Relaxed point defects in La2W3O12 (C2/c)

Each is one defect in a periodic cell, named by the atoms that it adds and removes. Nearby atoms may have rearranged, and its site needn't be the most stable one. Unless it was free, the lattice is the bulk crystal's, which may come from another functional.

W in place of one O atom (La12O71W19, charge +3, atomic moments summing to 0.9 μB), loosely relaxed in r2SCAN:
102
Lattice="0 11.8458 0 -0.0532 5.9229 -11.0504 -11.8534 5.9229 -0.0024" pbc="T T T"
O -4.604 8.205 -10.84
W -6.925 13.601 -10.587
O -8.694 14.227 -10.642
O -0.69 14.228 -10.567
W -2.889 7.733 -10.473
W -10.832 19.471 -10.522
O -9.283 11.4 -10.37
O -5.3 17.301 -10.37
O -1.286 11.445 -10.31
O -5.193 14.348 -10.322
O -9.098 20.223 -10.232
La -10.842 13.304 -10.108
La -2.929 13.378 -10.074
La -6.792 19.237 -9.952
O -1.303 8.704 -9.795
O -8.454 17.296 -9.766
O -0.577 17.278 -9.759
O -4.373 11.291 -9.733
O -6.935 12.816 -8.987
O -3.116 6.944 -8.893
O -10.824 18.653 -8.925
O -2.452 15.273 -8.654
O -10.666 15.628 -8.693
O -5.507 9.095 -8.483
W -1.045 16.282 -8.32
W -9.057 16.407 -8.322
W -4.457 10.444 -8.151
O -7.801 15.224 -8.014
O -11.458 21.237 -7.978
W -0.769 9.476 -7.864
O -11.764 13.512 -7.793
O -2.835 9.676 -7.695
O -3.025 12.71 -7.704
O -6.973 18.822 -7.549
O -1.529 5.323 -6.826
O -5.282 11.27 -6.771
O -9.302 17.317 -6.794
O -0.651 11.102 -6.683
La -7.059 13.267 -6.624
La -10.878 19.299 -6.63
La -3.127 7.226 -6.492
O -8.725 8.45 -6.203
O -8.636 11.405 -6.22
O -4.755 14.063 -6.189
O -4.613 17.108 -6.212
W -2.966 13.421 -6.069
O -1.295 14.112 -6.082
O -9.414 14.254 -6.066
W -11.213 13.985 -6.043
W -6.987 7.656 -5.906
O -5.209 8.178 -5.769
O -6.696 15.329 -5.225
O -0.119 6.767 -5.089
O -10.66 9.661 -5.13
O -2.855 11.883 -5.105
W -8.902 10.158 -5.016
W -1.303 10.39 -5.019
W -4.926 15.841 -5.042
O -2.65 9.214 -4.88
O -7.291 6.319 -4.817
O -3.177 15.06 -4.764
O -11.45 15.436 -4.787
O -7.164 9.348 -4.697
La -1.015 4.489 -4.477
La -4.978 10.271 -4.367
La -8.838 16.251 -4.446
O -6.451 12.249 -4.301
O -10.47 18.241 -4.314
O -2.731 6.351 -4.203
O -4.972 4.811 -3.467
O -8.863 11.023 -3.446
O -1 11.097 -3.398
O -8.43 14.12 -3.278
O -0.466 2.44 -3.198
O -4.445 8.381 -2.9
W -10.914 7.36 -2.841
W -7.03 13.149 -2.82
W -3.028 7.337 -2.709
O -9.527 8.422 -2.582
O -5.735 14.277 -2.446
O -1.61 8.309 -2.326
O -0.924 5.182 -2.107
O -4.956 10.997 -2.077
O -8.731 16.667 -2.054
O -3.425 6.341 -1.252
O -11.234 6.428 -1.312
O -7.433 12.325 -1.25
La -5.038 4.393 -1.075
La -8.939 10.343 -1.089
La -0.977 10.334 -1.061
O -2.549 3.416 -0.78
O -6.706 9.356 -0.807
O -10.573 15.215 -0.753
O -6.593 6.374 -0.669
W -0.968 4.341 -0.55
O -10.571 12.231 -0.613
O -11.225 9.373 -0.495
W -4.97 10.127 -0.51
O -2.322 12.409 -0.531
O -3.215 9.574 -0.409
W -8.866 15.99 -0.407
O -7.105 15.451 -0.157

W in place of one O atom (La12O71W19, charge +1, atomic moments summing to 0.9 μB), loosely relaxed in r2SCAN:
102
Lattice="0 11.8458 0 -0.0532 5.9229 -11.0504 -11.8534 5.9229 -0.0024" pbc="T T T"
O -4.629 8.195 -10.872
W -6.944 13.605 -10.555
O -8.712 14.233 -10.598
O -0.707 14.239 -10.57
W -2.918 7.713 -10.486
W -10.855 19.484 -10.511
O -5.309 17.297 -10.366
O -9.306 11.389 -10.334
O -1.308 11.426 -10.317
O -5.207 14.347 -10.308
O -9.113 20.223 -10.215
La -10.87 13.283 -10.052
La -2.939 13.374 -10.079
La -6.787 19.256 -9.935
O -1.321 8.657 -9.813
O -4.411 11.341 -9.811
O -0.625 17.251 -9.751
O -8.488 17.306 -9.732
O -6.96 12.8 -8.969
O -3.17 6.926 -8.915
O -10.88 18.694 -8.905
O -2.468 15.188 -8.568
O -10.641 15.632 -8.646
O -5.456 9.166 -8.535
W -1.072 16.261 -8.311
W -9.016 16.381 -8.281
W -4.435 10.543 -8.183
O -7.68 15.265 -8.033
W -0.765 9.474 -7.888
O -11.469 21.264 -7.919
O -2.828 9.716 -7.809
O -11.691 13.517 -7.765
O -3.13 12.556 -7.723
O -6.958 18.879 -7.568
O -1.549 5.353 -6.85
O -5.336 11.274 -6.79
O -9.261 17.342 -6.788
O -0.652 11.072 -6.646
La -7.115 13.298 -6.594
La -10.941 19.261 -6.577
La -3.11 7.335 -6.502
O -4.79 14.26 -6.395
O -8.734 8.455 -6.202
O -8.691 11.41 -6.195
O -4.684 17.249 -6.231
W -3.069 13.484 -6.15
O -1.33 14.06 -6.074
O -9.36 14.322 -6.134
W -6.977 7.711 -5.916
W -11.201 13.922 -5.939
O -5.209 8.249 -5.798
O -6.692 15.348 -5.216
O -10.651 9.572 -5.07
W -0.938 9.912 -5.145
O -11.715 12.465 -5.054
W -4.943 15.937 -5.1
O -2.664 9.195 -4.972
W -8.907 10.15 -4.997
O -3.272 12.226 -4.964
O -3.216 15.163 -4.854
O -7.246 6.374 -4.821
O -7.152 9.395 -4.719
O -10.998 15.394 -4.576
La -1.016 4.448 -4.515
La -4.837 10.317 -4.412
La -8.795 16.251 -4.437
O -6.445 12.263 -4.298
O -10.45 18.276 -4.282
O -2.696 6.328 -4.245
O -4.994 4.841 -3.48
O -1.065 10.826 -3.479
O -8.876 11 -3.416
O -8.373 14.121 -3.228
O -0.469 2.451 -3.142
O -4.433 8.378 -2.924
W -3.034 7.307 -2.753
W -10.903 7.378 -2.812
W -6.983 13.134 -2.792
O -9.506 8.422 -2.51
O -5.686 14.26 -2.416
O -1.594 8.216 -2.324
O -0.923 5.149 -2.112
O -4.989 10.993 -2.073
O -8.727 16.694 -2.017
O -3.441 6.318 -1.291
O -11.24 6.416 -1.31
La -1.003 10.343 -1.249
O -7.418 12.311 -1.222
La -5.056 4.407 -1.08
La -8.952 10.356 -1.056
O -2.569 3.408 -0.786
O -6.73 9.356 -0.784
O -10.577 15.214 -0.755
O -6.626 6.39 -0.655
W -0.98 4.319 -0.555
O -10.592 12.229 -0.59
O -11.231 9.364 -0.464
W -4.988 10.123 -0.51
O -2.348 12.395 -0.549
O -3.236 9.565 -0.426
W -8.883 15.993 -0.39
O -7.118 15.452 -0.146

W in place of one O atom (La12O71W19, charge +5, atomic moments summing to 0.9 μB), loosely relaxed in r2SCAN:
102
Lattice="0 11.8458 0 -0.0532 5.9229 -11.0504 -11.8534 5.9229 -0.0024" pbc="T T T"
O -4.603 8.169 -10.966
O -8.722 14.205 -10.667
W -6.941 13.607 -10.607
W -2.905 7.712 -10.546
O -0.702 14.084 -10.503
W -10.827 19.4 -10.456
O -5.273 17.301 -10.364
O -9.306 11.353 -10.31
O -5.196 14.345 -10.325
O -9.066 20.141 -10.24
La -10.816 13.22 -10.1
La -2.977 13.395 -10.062
La -6.757 19.228 -9.957
O -1.229 8.608 -9.845
O -1.138 11.131 -9.806
O -4.439 11.333 -9.786
O -8.41 17.303 -9.743
O -0.596 17.264 -9.708
O -6.954 12.841 -8.998
O -3.154 6.991 -8.935
O -10.716 18.59 -8.848
O -10.737 15.662 -8.714
O -2.464 15.257 -8.609
O -5.408 9.102 -8.529
W -1.03 16.233 -8.286
W -9.093 16.464 -8.317
W -4.45 10.51 -8.199
W -0.818 9.72 -8.126
O -7.895 15.245 -8.005
O -11.415 21.198 -8.04
O -2.786 9.732 -7.796
O -3.091 12.645 -7.745
O -0.403 7.854 -7.64
O -6.965 18.892 -7.529
O -1.443 5.313 -6.788
O -5.311 11.268 -6.809
O -0.68 11.264 -6.782
O -9.296 17.315 -6.753
La -7.058 13.244 -6.641
La -10.849 19.351 -6.597
La -3.186 7.149 -6.546
O -9.595 14.099 -6.324
O -4.608 17.094 -6.253
O -8.611 11.394 -6.216
O -4.753 14.065 -6.242
O -1.311 14.154 -6.179
O -8.718 8.456 -6.129
W -2.964 13.431 -6.132
W -11.332 14.078 -5.986
W -6.953 7.698 -5.877
O -5.166 8.212 -5.775
O -6.7 15.332 -5.271
O -2.82 11.905 -5.159
O -10.662 9.716 -5.105
W -1.212 10.474 -5.103
W -4.926 15.824 -5.081
O -0.023 6.81 -5.008
O -2.487 9.221 -5.046
W -8.886 10.175 -4.995
O -7.23 6.346 -4.794
O -3.178 15.036 -4.794
O -11.34 15.557 -4.786
O -7.12 9.388 -4.693
La -1.025 4.47 -4.41
La -4.927 10.303 -4.368
La -8.751 16.323 -4.38
O -6.404 12.265 -4.309
O -10.496 18.244 -4.267
O -2.664 6.336 -4.211
O -4.949 4.793 -3.508
O -8.546 14.055 -3.486
O -8.807 11.069 -3.437
O -1.074 11.056 -3.426
O -0.479 2.442 -3.194
O -4.34 8.39 -2.976
W -7.142 13.148 -2.889
W -10.909 7.392 -2.811
W -2.972 7.312 -2.704
O -9.511 8.453 -2.619
O -5.945 14.364 -2.479
O -1.549 8.282 -2.331
O -4.936 10.96 -2.065
O -8.729 16.56 -1.996
O -0.956 5.254 -1.862
O -11.213 6.426 -1.293
O -7.502 12.36 -1.285
O -3.437 6.356 -1.237
La -5.085 4.412 -1.108
La -8.906 10.339 -1.102
La -0.962 10.284 -1.064
O -6.705 9.364 -0.791
O -2.507 3.46 -0.698
O -6.613 6.38 -0.687
O -10.598 15.155 -0.654
O -11.239 9.268 -0.554
O -2.328 12.37 -0.568
W -4.951 10.117 -0.492
O -10.642 12.097 -0.487
W -0.899 4.312 -0.375
O -3.189 9.556 -0.395
W -8.866 15.93 -0.328
O -7.094 3.63 -0.053

W in place of one O atom (La12O71W19, charge +7, atomic moments summing to 1 μB), loosely relaxed in r2SCAN:
102
Lattice="0 11.8458 0 -0.0532 5.9229 -11.0504 -11.8534 5.9229 -0.0024" pbc="T T T"
O -4.644 8.446 -10.704
O -8.825 14.211 -10.643
W -2.978 7.784 -10.462
W -7.065 13.607 -10.532
O -9.298 20.041 -10.467
O -9.378 11.261 -10.395
O -5.378 17.408 -10.381
W -11.099 19.513 -10.406
O -5.308 14.357 -10.196
La -3.181 13.299 -10.069
La -6.946 19.262 -10.071
La -10.85 13.139 -10.046
O -0.933 14.385 -10.025
O -1.425 11.188 -9.902
O -8.651 17.299 -9.837
O -0.854 17.081 -9.728
O -1.258 8.483 -9.62
O -4.581 11.326 -9.553
O -3.234 6.913 -8.943
O -7.071 12.843 -8.935
O -10.895 18.708 -8.829
O -10.928 15.688 -8.657
O -6.274 9.342 -8.623
W -1.08 15.887 -8.423
W -9.257 16.461 -8.373
W -1.092 9.884 -8.342
W -4.872 10.276 -8.133
O -8.064 15.229 -8.08
O -3.076 9.633 -7.997
O -11.307 21.371 -8
O -2.464 14.406 -7.937
O -10.613 12.918 -7.684
O -6.898 18.696 -7.711
O -1.609 5.05 -7.037
O -0.832 8.48 -6.97
O -0.83 11.164 -6.931
O -5.327 11.367 -6.805
O -9.345 17.38 -6.837
La -3.028 7.255 -6.584
La -7.037 13.424 -6.6
O -8.512 8.637 -6.488
La -10.664 19.454 -6.527
O -5.098 8.542 -6.323
O -4.622 14.302 -6.253
W -6.859 7.785 -6.214
W -10.99 13.78 -6.188
O -4.613 17.286 -6.167
O -8.501 11.582 -6.138
W -2.771 13.921 -6.092
O -1.012 14.294 -5.794
O -9.36 14.48 -5.831
O -2.786 12.198 -5.611
O -6.614 15.485 -5.165
O -2.599 9.484 -5.062
O -10.423 9.61 -5.138
W -1.228 10.593 -5.083
O -7.151 6.562 -4.998
W -8.701 10.237 -5.039
O -11.397 12.534 -5.038
O -11.599 15.498 -4.958
W -4.877 16.012 -5.006
O -7.014 9.402 -4.767
O -3.061 15.232 -4.71
La -0.759 4.559 -4.475
La -8.769 16.433 -4.455
La -4.914 10.345 -4.376
O -2.425 6.396 -4.345
O -6.377 12.361 -4.264
O -10.567 18.276 -4.319
O -1.235 11.387 -3.509
O -4.832 4.985 -3.429
O -8.805 10.976 -3.422
O -4.326 8.146 -3.262
O -8.308 14.307 -3.228
O -0.366 2.599 -3.083
W -2.961 7.166 -2.768
W -10.962 7.339 -2.767
W -6.939 13.284 -2.799
O -9.515 8.26 -2.391
O -5.574 14.338 -2.408
O -1.748 8.338 -2.26
O -1.144 5.388 -2.156
O -9.177 16.724 -2.108
O -4.775 10.73 -2.012
O -11.46 6.429 -1.26
O -7.381 12.323 -1.319
O -3.503 6.341 -1.191
La -5.193 4.486 -1.052
La -8.908 10.312 -1.13
La -1.24 10.443 -1.114
O -6.756 9.373 -0.703
O -2.348 3.47 -0.632
W -0.918 4.59 -0.58
O -6.71 6.384 -0.613
O -2.584 12.475 -0.589
O -10.952 15.22 -0.628
O -11.322 9.497 -0.542
W -9.128 15.908 -0.527
W -5.009 10.113 -0.355
O -11.282 12.2 -0.43
O -7.364 15.382 -0.446
O -3.248 9.586 -0.032

W in place of one O atom (La12O71W19, charge -1, atomic moments summing to 0.9 μB), loosely relaxed in r2SCAN:
102
Lattice="0 11.8458 0 -0.0532 5.9229 -11.0504 -11.8534 5.9229 -0.0024" pbc="T T T"
O -8.659 14.198 -10.664
O -4.692 8.311 -10.623
W -6.904 13.583 -10.613
O -0.718 14.179 -10.645
W -2.969 7.675 -10.496
O -5.31 17.255 -10.519
W -10.833 19.482 -10.549
O -1.364 11.432 -10.402
O -5.212 14.39 -10.369
O -9.237 11.383 -10.307
O -9.101 20.254 -10.25
O -1.283 8.49 -10.126
La -2.951 13.372 -10.112
La -10.847 13.338 -9.98
La -6.863 19.255 -10.03
O -4.492 11.373 -9.909
O -8.449 17.275 -9.856
O -0.59 5.476 -9.68
O -6.883 12.773 -9.024
O -10.826 18.649 -8.959
O -3.07 6.882 -8.903
O -6.299 9.488 -8.663
O -2.493 15.307 -8.701
O -10.712 15.723 -8.725
W -9.09 16.44 -8.396
W -4.956 10.569 -8.326
W -1.075 16.289 -8.28
O -7.93 15.155 -8.079
O -11.52 21.191 -7.997
O -3.596 9.551 -7.853
O -3.116 12.649 -7.753
O -6.873 18.772 -7.673
O -11.159 13.438 -7.442
W -0.183 9.245 -7.016
O -9.234 17.358 -6.864
O -1.497 5.36 -6.786
O -5.5 11.43 -6.819
La -7.118 13.355 -6.599
La -10.977 19.17 -6.55
La -3.008 7.487 -6.533
O -8.723 8.425 -6.392
O -4.782 14.324 -6.436
O -8.772 11.427 -6.283
O -0.383 10.995 -6.167
W -3.093 13.491 -6.164
O -4.576 17.318 -6.225
W -6.961 7.703 -6.066
O -1.37 14.098 -6.135
O -5.217 8.289 -5.914
O -9.083 14.211 -5.612
W -10.912 13.736 -5.417
O -6.663 15.462 -5.307
O -10.702 9.465 -5.246
W -8.975 10.083 -5.17
W -4.915 15.994 -5.132
O -3.293 12.202 -4.991
O -7.208 6.423 -4.905
O -7.19 9.401 -4.88
O -11.547 12.186 -4.763
O -3.237 15.149 -4.825
O -2.715 9.23 -4.709
W -0.847 9.702 -4.692
La -1.025 4.352 -4.45
La -4.921 10.359 -4.539
La -8.775 16.319 -4.414
O -10.274 18.275 -4.391
O -6.514 12.35 -4.314
O -2.716 6.482 -4.215
O -10.922 15.069 -3.982
O -5.016 4.837 -3.484
O -8.99 10.809 -3.535
O -0.578 2.233 -3.294
O -0.495 11.26 -3.235
O -8.064 14.376 -2.995
W -2.972 7.656 -2.881
O -4.558 8.49 -2.945
W -11.154 18.866 -2.854
O -1.42 8.6 -2.673
W -6.807 13.183 -2.72
O -9.839 8.179 -2.425
O -5.368 14.116 -2.3
O -5.069 11.085 -2.214
O -0.889 4.879 -2.086
O -8.92 16.873 -2.021
O -3.218 6.613 -1.433
O -7.427 12.265 -1.283
La -9.03 10.207 -1.214
La -4.968 4.416 -1.115
O -11.417 6.477 -1.072
La -0.966 10.439 -1.079
O -6.723 9.31 -0.936
O -2.709 3.402 -0.787
O -6.569 6.375 -0.722
O -3.268 9.499 -0.658
W -5.013 10.116 -0.7
O -10.512 12.288 -0.669
O -10.595 15.256 -0.731
O -2.623 12.314 -0.597
W -1.007 4.179 -0.458
O -7.138 15.445 -0.391
W -8.891 16.044 -0.446
O -11.14 9.472 -0.312

W in place of one O atom (La12O71W19, charge -3, atomic moments summing to 0.7 μB), loosely relaxed in r2SCAN:
102
Lattice="0 11.8458 0 -0.0532 5.9229 -11.0504 -11.8534 5.9229 -0.0024" pbc="T T T"
O -4.71 8.252 -10.857
W -2.981 7.698 -10.607
W -6.898 13.585 -10.611
O -8.645 14.2 -10.648
O -0.682 14.245 -10.587
W -10.817 19.51 -10.534
O -9.266 11.389 -10.426
O -1.335 11.429 -10.369
O -5.194 14.369 -10.377
O -5.364 17.276 -10.44
O -9.116 20.319 -10.252
O -1.266 8.469 -10.226
La -2.955 13.371 -10.119
O -4.385 11.328 -9.989
La -10.843 13.329 -9.993
La -6.832 19.356 -10.023
O -8.442 17.307 -9.846
O -0.642 17.281 -9.742
O -3.142 6.989 -8.972
O -6.863 12.779 -9.022
O -10.844 18.685 -8.953
O -5.858 9.507 -8.67
O -2.463 15.281 -8.662
O -10.329 15.386 -8.667
W -8.903 16.383 -8.356
W -4.635 10.735 -8.256
W -1.069 16.294 -8.289
O -7.528 15.333 -8.004
O -11.513 21.212 -7.952
O -3.422 12.503 -7.907
O -3.203 9.664 -7.764
O -6.886 18.849 -7.693
O -10.962 12.886 -7.635
W -1.817 11.063 -6.935
O -9.289 17.326 -6.872
O -1.5 5.395 -6.806
O -5.485 11.322 -6.719
La -6.892 13.349 -6.585
La -3.1 7.355 -6.531
La -11.11 19.2 -6.539
O -8.729 8.436 -6.362
O -8.629 11.37 -6.234
O -4.551 14.2 -6.198
O -4.511 17.158 -6.183
O -0.923 8.299 -6.125
W -6.982 7.703 -6.042
W -2.886 13.045 -5.952
W -10.943 13.636 -5.996
O -5.218 8.243 -5.868
O -9.149 14.124 -5.912
O -1.418 14.231 -5.872
O -10.685 9.501 -5.204
O -6.632 15.247 -5.165
W -8.94 10.076 -5.106
O -11.036 15.439 -5.072
O -7.267 6.356 -4.975
W -1.094 10.072 -4.955
W -4.836 15.885 -4.997
O -11.187 12.322 -4.854
O -7.193 9.32 -4.777
La -8.8 16.243 -4.56
La -1.038 4.39 -4.456
O -2.784 9.162 -4.513
La -4.879 10.394 -4.442
O -3.489 12.395 -4.393
O -10.299 18.282 -4.403
O -6.633 12.297 -4.26
O -3.234 15.426 -4.268
O -2.674 6.478 -4.234
O -5.321 4.961 -3.498
O -8.97 10.8 -3.459
O -0.625 11.209 -3.397
O -0.495 2.293 -3.196
O -8.357 14.326 -3.036
W -3.004 7.627 -2.866
W -11.054 7.08 -2.847
O -4.554 8.56 -2.76
W -6.969 13.259 -2.769
O -5.546 14.246 -2.457
O -9.742 8.19 -2.396
O -1.482 8.366 -2.319
O -0.847 4.929 -2.078
O -5.05 11.124 -2.115
O -8.943 16.895 -2.148
O -3.354 6.514 -1.458
O -7.427 12.352 -1.267
La -4.959 4.485 -1.227
O -11.382 6.39 -1.159
La -8.986 10.29 -1.13
La -1 10.405 -1.141
O -6.73 9.346 -0.873
O -10.591 15.228 -0.85
O -2.689 3.444 -0.815
O -6.593 6.383 -0.732
O -10.509 12.304 -0.654
O -2.592 12.314 -0.666
W -5.003 10.148 -0.625
W -8.918 16.059 -0.572
W -0.979 4.202 -0.464
O -3.244 9.606 -0.485
O -7.174 15.462 -0.467
O -11.109 9.506 -0.303

W in place of one La atom (La11O72W19, charge +3), loosely relaxed in r2SCAN:
102
Lattice="0 11.8458 0 -0.0532 5.9229 -11.0504 -11.8534 5.9229 -0.0024" pbc="T T T"
O -0.88 14.094 -10.814
W -10.972 19.484 -10.672
O -4.702 8.095 -10.528
O -9.18 20.162 -10.549
W -2.962 7.624 -10.419
O -9.215 11.083 -10.321
O -1.303 11.388 -10.294
W -7.151 13.444 -10.267
O -5.497 17.238 -10.322
O -1.03 8.335 -10.162
O -9.163 13.649 -10.234
W -11.031 13.496 -10.113
O -5.392 14.181 -10.143
O -0.212 5.867 -10.013
La -7.003 19.222 -9.962
La -2.982 13.392 -9.939
O -4.489 11.359 -9.751
O -8.772 17.081 -9.762
O -2 15.832 -9.092
O -10.989 18.913 -8.989
O -2.712 6.772 -8.864
O -6.407 9.449 -8.757
O -6.937 12.45 -8.814
O -10.631 15.119 -8.708
W -0.764 5.003 -8.36
O -7.584 14.998 -8.425
W -9.073 16.016 -8.369
W -4.989 10.397 -8.299
O -3.616 9.295 -8.086
O -11.166 12.826 -8.143
O -11.378 21.607 -7.979
O -2.867 13.038 -7.578
O -6.919 18.748 -7.629
O -9.298 17.1 -6.96
O -5.322 11.315 -6.764
O -1.437 5.497 -6.737
La -6.927 13.329 -6.561
La -10.936 19.363 -6.615
La -3.045 7.446 -6.505
O -0.822 8.596 -6.549
O -9.246 14.365 -6.473
O -8.677 8.494 -6.373
W -10.994 13.75 -6.443
O -8.547 11.481 -6.247
O -4.696 14.368 -6.208
O -0.649 11.493 -6.069
O -4.603 17.365 -6.112
W -6.97 7.72 -6.046
O -5.245 8.39 -5.988
W -2.949 13.64 -5.896
O -1.197 14.244 -5.771
O -11.139 12.439 -5.333
O -10.596 9.578 -5.219
O -6.658 15.471 -5.209
W -8.858 10.189 -5.103
O -2.606 9.509 -5.002
W -0.884 10.161 -4.961
W -4.907 16.054 -4.998
O -7.233 6.431 -4.889
O -11.047 15.208 -4.934
O -3.253 12.283 -4.828
O -7.174 9.404 -4.743
O -3.157 15.304 -4.672
La -8.821 16.327 -4.572
La -0.864 4.427 -4.453
La -4.899 10.348 -4.412
O -10.17 18.326 -4.371
O -2.435 6.371 -4.185
O -6.52 12.396 -4.199
O -9.014 10.999 -3.512
O -4.99 4.952 -3.372
O -0.735 10.874 -3.324
O -4.451 8.217 -3.228
O -8.308 14.442 -3.116
O -11.822 8.118 -2.972
W -10.415 7.127 -2.672
W -3.028 7.302 -2.746
W -6.952 13.352 -2.728
O -9.142 8.308 -2.468
O -1.729 8.432 -2.377
O -5.476 14.245 -2.362
O -9.35 17.114 -2.12
O -0.853 4.749 -1.98
O -5.391 10.567 -1.991
O -7.454 12.387 -1.274
O -3.429 6.366 -1.235
La -9.019 10.446 -1.201
La -5.032 4.443 -1.006
La -1.21 10.306 -0.933
O -10.986 6.857 -0.785
O -10.798 15.261 -0.817
O -10.695 12.158 -0.663
O -7.273 15.431 -0.687
O -2.648 12.319 -0.574
W -9.025 15.991 -0.626
O -2.674 3.409 -0.461
O -6.776 6.374 -0.483
O -3.498 9.427 -0.354
W -0.936 4.14 -0.32
O -7.119 9.242 -0.344
W -5.274 9.934 -0.331
O -11.004 9.352 -0.138

W in place of one La atom (La11O72W19, charge +2, atomic moments summing to 1 μB), loosely relaxed in r2SCAN:
102
Lattice="0 11.8458 0 -0.0532 5.9229 -11.0504 -11.8534 5.9229 -0.0024" pbc="T T T"
O -0.853 14.101 -10.814
W -10.951 19.483 -10.654
O -4.699 8.148 -10.537
O -9.169 20.169 -10.5
W -2.959 7.634 -10.445
O -9.232 11.135 -10.353
O -9.079 13.719 -10.384
O -1.307 11.377 -10.301
W -7.163 13.463 -10.328
O -5.437 17.26 -10.309
O -1.092 8.364 -10.194
O -5.355 14.21 -10.189
W -11.03 13.494 -10.12
O -0.178 5.881 -10
La -2.97 13.398 -9.954
La -6.983 19.233 -9.965
O -4.475 11.364 -9.756
O -8.749 17.086 -9.752
O -1.957 15.851 -9.1
O -10.998 18.91 -8.969
O -2.751 6.805 -8.874
O -6.912 12.504 -8.844
O -10.61 15.105 -8.778
O -6.411 9.463 -8.733
O -7.574 15.031 -8.377
W -9.08 16.013 -8.366
W -0.725 5.01 -8.343
W -5.003 10.433 -8.291
O -11.191 12.82 -8.063
O -3.641 9.339 -8.015
O -11.35 21.605 -7.961
O -2.896 13.036 -7.587
O -6.911 18.75 -7.624
O -9.351 17.093 -6.954
O -5.351 11.34 -6.753
O -1.441 5.487 -6.737
La -6.952 13.327 -6.58
La -10.935 19.327 -6.593
La -3.06 7.439 -6.508
O -0.845 8.567 -6.501
O -9.28 14.352 -6.463
O -8.682 8.481 -6.361
W -11.015 13.702 -6.387
O -8.562 11.476 -6.229
O -4.713 14.364 -6.205
O -0.666 11.463 -6.08
O -4.618 17.344 -6.112
W -6.977 7.706 -6.033
O -5.248 8.358 -5.94
W -2.961 13.636 -5.902
O -1.21 14.232 -5.794
O -11.152 12.402 -5.256
O -10.598 9.573 -5.23
O -6.67 15.458 -5.179
W -8.866 10.179 -5.086
O -2.63 9.507 -4.996
W -0.906 10.147 -4.952
W -4.92 16.04 -4.99
O -7.263 6.413 -4.886
O -11.073 15.189 -4.893
O -3.256 12.279 -4.83
O -7.176 9.395 -4.74
O -3.163 15.287 -4.674
La -8.853 16.315 -4.538
La -0.863 4.419 -4.445
La -4.905 10.342 -4.401
O -10.259 18.266 -4.336
O -2.436 6.378 -4.189
O -6.524 12.367 -4.203
O -9.017 10.976 -3.49
O -4.973 4.951 -3.369
O -0.778 10.885 -3.324
O -4.43 8.23 -3.197
O -11.843 8.249 -3.062
O -8.324 14.388 -3.123
W -10.504 7.19 -2.674
W -3 7.314 -2.74
W -6.955 13.321 -2.73
O -9.167 8.308 -2.487
O -1.692 8.437 -2.381
O -5.494 14.246 -2.384
O -9.239 17.046 -2.139
O -0.862 4.783 -1.994
O -5.335 10.589 -1.988
O -7.446 12.368 -1.263
O -3.4 6.378 -1.233
La -9.013 10.391 -1.163
La -5.029 4.446 -0.999
O -11.057 6.757 -0.917
La -1.147 10.344 -0.929
O -10.762 15.24 -0.823
O -10.666 12.154 -0.64
O -2.662 12.309 -0.588
O -7.246 15.411 -0.642
W -8.998 15.996 -0.625
O -2.703 3.421 -0.526
O -6.744 6.368 -0.514
O -7.058 9.278 -0.367
O -3.431 9.453 -0.354
W -0.961 4.135 -0.346
W -5.207 9.956 -0.323
O -11.039 9.312 -0.192
